Relaxed structures from a DFT study of In on Co's site in Co (Fm-3m)

They can include metastable forms and reference structures, such as a clean host or a free molecule. Learned potentials proposed many of the starting structures, and made any amorphous part.

A periodic cell (Co107In, net moment 181.7 μB), relaxed in RPBE:
108
Lattice="0 -10.6665 0 -10.6665 0 0 0 0 -10.6665" pbc="T T T"
Co -5.337 -10.663 -8.894
Co -7.131 -8.889 -8.895
Co -3.544 -8.889 -8.895
In -0.004 -8.889 -8.895
Co -5.337 -7.115 -8.895
Co -8.807 -7.025 -8.895
Co -1.868 -7.025 -8.894
Co -7.101 -5.32 -8.895
Co -3.573 -5.32 -8.894
Co -0.004 -5.35 -8.895
Co -8.897 -3.556 -8.894
Co -5.337 -3.556 -8.894
Co -1.778 -3.556 -8.894
Co -7.101 -1.792 -8.894
Co -3.573 -1.792 -8.894
Co -0.004 -1.762 -8.894
Co -8.807 -0.086 -8.894
Co -1.868 -0.086 -8.894
Co -5.337 -8.889 -7.121
Co -7.102 -7.1 -7.105
Co -3.573 -7.1 -7.105
Co -8.881 -5.32 -7.105
Co -5.337 -5.326 -7.113
Co -1.793 -5.32 -7.105
Co -7.107 -3.556 -7.112
Co -3.567 -3.556 -7.112
Co -0.004 -3.556 -7.121
Co -8.881 -1.791 -7.105
Co -5.337 -1.786 -7.112
Co -1.793 -1.791 -7.105
Co -7.102 -0.012 -7.105
Co -3.573 -0.012 -7.105
Co -8.807 -8.889 -7.031
Co -1.868 -8.889 -7.031
Co -0.004 -7.025 -7.031
Co -0.004 -0.086 -7.031
Co -0.004 -8.889 -5.355
Co -7.101 -8.889 -5.325
Co -3.573 -8.889 -5.325
Co -8.881 -7.1 -5.326
Co -5.337 -7.107 -5.331
Co -1.793 -7.1 -5.326
Co -7.11 -5.328 -5.334
Co -3.565 -5.328 -5.334
Co -0.004 -5.32 -5.325
Co -8.888 -3.556 -5.331
Co -5.337 -3.556 -5.338
Co -1.786 -3.556 -5.331
Co -7.11 -1.783 -5.334
Co -3.565 -1.783 -5.334
Co -0.004 -1.792 -5.325
Co -8.881 -0.012 -5.326
Co -5.337 -0.004 -5.331
Co -1.793 -0.012 -5.326
Co -0.004 -10.663 -3.561
Co -8.897 -8.889 -3.561
Co -5.337 -8.889 -3.561
Co -1.778 -8.889 -3.561
Co -7.107 -7.107 -3.561
Co -3.567 -7.107 -3.561
Co -0.004 -7.115 -3.561
Co -8.888 -5.326 -3.561
Co -5.337 -5.332 -3.561
Co -1.786 -5.326 -3.561
Co -7.114 -3.556 -3.561
Co -3.561 -3.556 -3.561
Co -0.004 -3.556 -3.561
Co -8.888 -1.786 -3.561
Co -5.337 -1.779 -3.561
Co -1.786 -1.786 -3.561
Co -7.107 -0.004 -3.561
Co -3.567 -0.004 -3.561
Co -7.101 -8.889 -1.797
Co -3.573 -8.889 -1.797
Co -0.004 -8.889 -1.768
Co -8.881 -7.1 -1.797
Co -5.337 -7.107 -1.791
Co -1.793 -7.1 -1.797
Co -7.11 -5.328 -1.789
Co -3.565 -5.328 -1.789
Co -0.004 -5.32 -1.797
Co -8.888 -3.556 -1.791
Co -5.337 -3.556 -1.785
Co -1.786 -3.556 -1.791
Co -7.11 -1.783 -1.789
Co -3.565 -1.783 -1.789
Co -0.004 -1.792 -1.797
Co -8.881 -0.012 -1.797
Co -5.337 -0.004 -1.791
Co -1.793 -0.012 -1.797
Co -8.807 -8.889 -0.092
Co -1.868 -8.889 -0.092
Co -0.004 -7.025 -0.092
Co -0.004 -0.086 -0.092
Co -5.337 -8.889 -0.002
Co -7.102 -7.1 -0.017
Co -3.573 -7.1 -0.017
Co -8.881 -5.32 -0.017
Co -5.337 -5.326 -0.01
Co -1.793 -5.32 -0.017
Co -7.107 -3.556 -0.01
Co -3.567 -3.556 -0.01
Co -0.004 -3.556 -0.002
Co -8.881 -1.791 -0.017
Co -5.337 -1.786 -0.01
Co -1.793 -1.791 -0.017
Co -7.102 -0.012 -0.017
Co -3.573 -0.012 -0.017

A periodic cell (Co107In, net moment 180.1 μB), relaxed in RPBE:
108
Lattice="0 -10.6665 0 -10.6665 0 0 0 0 -10.6665" pbc="T T T"
Co -5.333 -8.889 -10.662
Co 0 -3.555 -10.662
Co -5.333 -10.662 -8.889
Co -7.129 -8.889 -8.889
Co -3.538 -8.889 -8.889
In 0 -8.889 -8.889
Co -5.333 -7.116 -8.889
Co -8.804 -7.026 -8.889
Co -1.863 -7.026 -8.889
Co 0 -5.351 -8.889
Co -7.098 -5.32 -8.889
Co -3.569 -5.32 -8.889
Co -8.893 -3.555 -8.889
Co -5.333 -3.555 -8.889
Co -1.773 -3.555 -8.889
Co -7.098 -1.791 -8.889
Co -3.569 -1.791 -8.889
Co 0 -1.76 -8.889
Co -8.804 -0.085 -8.889
Co -1.863 -0.085 -8.889
Co -5.333 -8.889 -7.116
Co -7.098 -7.099 -7.099
Co -3.568 -7.099 -7.099
Co -8.877 -5.321 -7.099
Co -5.333 -5.325 -7.107
Co -1.789 -5.321 -7.099
Co -7.103 -3.555 -7.107
Co -3.564 -3.555 -7.107
Co 0 -3.555 -7.116
Co -8.877 -1.79 -7.099
Co -5.333 -1.786 -7.107
Co -1.789 -1.79 -7.099
Co -7.098 -0.012 -7.099
Co -3.568 -0.012 -7.099
Co -8.804 -8.889 -7.026
Co -1.863 -8.889 -7.026
Co 0 -7.026 -7.026
Co 0 -0.085 -7.026
Co 0 -8.889 -5.351
Co -7.098 -8.889 -5.32
Co -3.569 -8.889 -5.32
Co -8.877 -7.099 -5.321
Co -5.333 -7.107 -5.325
Co -1.789 -7.099 -5.321
Co -7.105 -5.328 -5.328
Co -3.561 -5.328 -5.328
Co 0 -5.32 -5.32
Co -8.885 -3.555 -5.325
Co -5.333 -3.555 -5.332
Co -1.782 -3.555 -5.325
Co -7.105 -1.783 -5.328
Co -3.561 -1.783 -5.328
Co 0 -1.791 -5.32
Co -8.877 -0.012 -5.321
Co -5.333 -0.004 -5.325
Co -1.789 -0.012 -5.321
Co 0 -10.662 -3.555
Co -8.893 -8.889 -3.555
Co -5.333 -8.889 -3.555
Co -1.773 -8.889 -3.555
Co -7.103 -7.107 -3.555
Co -3.564 -7.107 -3.555
Co 0 -7.116 -3.555
Co -8.885 -5.325 -3.555
Co -5.333 -5.332 -3.555
Co -1.782 -5.325 -3.555
Co -7.11 -3.555 -3.555
Co -3.556 -3.555 -3.555
Co 0 -3.555 -3.555
Co -8.885 -1.786 -3.555
Co -5.333 -1.779 -3.555
Co -1.782 -1.786 -3.555
Co -7.103 -0.004 -3.555
Co -3.564 -0.004 -3.555
Co -7.098 -8.889 -1.791
Co -3.569 -8.889 -1.791
Co 0 -8.889 -1.76
Co -8.877 -7.099 -1.79
Co -5.333 -7.107 -1.786
Co -1.789 -7.099 -1.79
Co -7.105 -5.328 -1.783
Co -3.561 -5.328 -1.783
Co 0 -5.32 -1.791
Co -8.885 -3.555 -1.786
Co -5.333 -3.555 -1.779
Co -1.782 -3.555 -1.786
Co -7.105 -1.783 -1.783
Co -3.561 -1.783 -1.783
Co 0 -1.791 -1.791
Co -8.877 -0.012 -1.79
Co -5.333 -0.004 -1.786
Co -1.789 -0.012 -1.79
Co -8.804 -8.889 -0.085
Co -1.863 -8.889 -0.085
Co 0 -7.026 -0.085
Co 0 -0.085 -0.085
Co -7.098 -7.099 -0.012
Co -3.568 -7.099 -0.012
Co -8.877 -5.321 -0.012
Co -5.333 -5.325 -0.004
Co -1.789 -5.321 -0.012
Co -7.103 -3.555 -0.004
Co -3.564 -3.555 -0.004
Co -8.877 -1.79 -0.012
Co -5.333 -1.786 -0.004
Co -1.789 -1.79 -0.012
Co -7.098 -0.012 -0.012
Co -3.568 -0.012 -0.012

A periodic cell (Co107In, net moment 170.8 μB), relaxed in PBEsol:
108
Lattice="0 -10.3999 0 -10.3999 0 0 0 0 -10.3999" pbc="T T T"
Co -5.2 -8.667 -10.396
Co 0 -3.467 -10.396
Co -5.2 -10.396 -8.667
Co -6.948 -8.667 -8.667
Co -3.452 -8.667 -8.667
In 0 -8.667 -8.667
Co -8.587 -6.853 -8.667
Co -5.2 -6.937 -8.667
Co -1.813 -6.853 -8.667
Co -6.921 -5.188 -8.667
Co -3.479 -5.188 -8.667
Co 0 -5.215 -8.667
Co -8.67 -3.467 -8.667
Co -5.2 -3.467 -8.667
Co -1.73 -3.467 -8.667
Co -6.921 -1.746 -8.667
Co -3.479 -1.746 -8.667
Co 0 -1.718 -8.667
Co -8.587 -0.08 -8.667
Co -1.813 -0.08 -8.667
Co -8.587 -8.667 -6.853
Co -5.2 -8.667 -6.937
Co -1.813 -8.667 -6.853
Co -6.921 -6.923 -6.923
Co -3.479 -6.923 -6.923
Co 0 -6.853 -6.853
Co -8.656 -5.188 -6.923
Co -5.2 -5.193 -6.93
Co -1.744 -5.188 -6.923
Co -6.926 -3.467 -6.93
Co -3.474 -3.467 -6.93
Co 0 -3.467 -6.937
Co -8.656 -1.746 -6.923
Co -5.2 -1.74 -6.93
Co -1.744 -1.746 -6.923
Co 0 -0.08 -6.853
Co -6.921 -0.01 -6.923
Co -3.479 -0.01 -6.923
Co -6.921 -8.667 -5.188
Co -3.479 -8.667 -5.188
Co 0 -8.667 -5.215
Co -8.656 -6.923 -5.188
Co -5.2 -6.93 -5.193
Co -1.744 -6.923 -5.188
Co -6.928 -5.195 -5.195
Co -3.472 -5.195 -5.195
Co 0 -5.188 -5.188
Co -8.663 -3.467 -5.193
Co -5.2 -3.467 -5.2
Co -1.737 -3.467 -5.193
Co -6.928 -1.738 -5.195
Co -3.472 -1.738 -5.195
Co 0 -1.746 -5.188
Co -8.656 -0.01 -5.188
Co -5.2 -0.003 -5.193
Co -1.744 -0.01 -5.188
Co 0 -10.396 -3.467
Co -8.67 -8.667 -3.467
Co -5.2 -8.667 -3.467
Co -1.73 -8.667 -3.467
Co -6.926 -6.93 -3.467
Co -3.474 -6.93 -3.467
Co 0 -6.937 -3.467
Co -8.663 -5.193 -3.467
Co -5.2 -5.2 -3.467
Co -1.737 -5.193 -3.467
Co -6.933 -3.467 -3.467
Co -3.467 -3.467 -3.467
Co 0 -3.467 -3.467
Co -8.663 -1.74 -3.467
Co -5.2 -1.734 -3.467
Co -1.737 -1.74 -3.467
Co -6.926 -0.003 -3.467
Co -3.474 -0.003 -3.467
Co -6.921 -8.667 -1.746
Co -3.479 -8.667 -1.746
Co 0 -8.667 -1.718
Co -8.656 -6.923 -1.746
Co -5.2 -6.93 -1.74
Co -1.744 -6.923 -1.746
Co -6.928 -5.195 -1.738
Co -3.472 -5.195 -1.738
Co 0 -5.188 -1.746
Co -8.663 -3.467 -1.74
Co -5.2 -3.467 -1.734
Co -1.737 -3.467 -1.74
Co -6.928 -1.738 -1.738
Co -3.472 -1.738 -1.738
Co 0 -1.746 -1.746
Co -8.656 -0.01 -1.746
Co -5.2 -0.003 -1.74
Co -1.744 -0.01 -1.746
Co -8.587 -8.667 -0.08
Co -1.813 -8.667 -0.08
Co 0 -6.853 -0.08
Co 0 -0.08 -0.08
Co -6.921 -6.923 -0.01
Co -3.479 -6.923 -0.01
Co -8.656 -5.188 -0.01
Co -5.2 -5.193 -0.003
Co -1.744 -5.188 -0.01
Co -6.926 -3.467 -0.003
Co -3.474 -3.467 -0.003
Co -8.656 -1.746 -0.01
Co -5.2 -1.74 -0.003
Co -1.744 -1.746 -0.01
Co -6.921 -0.01 -0.01
Co -3.479 -0.01 -0.01
